Relaxed crystal structures

TaNi4Ir (F-43m), relaxed in r2SCAN:
{"group": "F-43m", "cell": {"a": 6.597}, "sites": [["Ta", "4a", 0, 0, 0], ["Ni", "16e", 0.624, 0.624, 0.624], ["Ir", "4c", 0.25, 0.25, 0.25]]}

ScNi4Cu (F-43m), relaxed in r2SCAN:
{"group": "F-43m", "cell": {"a": 6.652}, "sites": [["Sc", "4a", 0, 0, 0], ["Ni", "16e", 0.6243, 0.6243, 0.6243], ["Cu", "4c", 0.25, 0.25, 0.25]]}
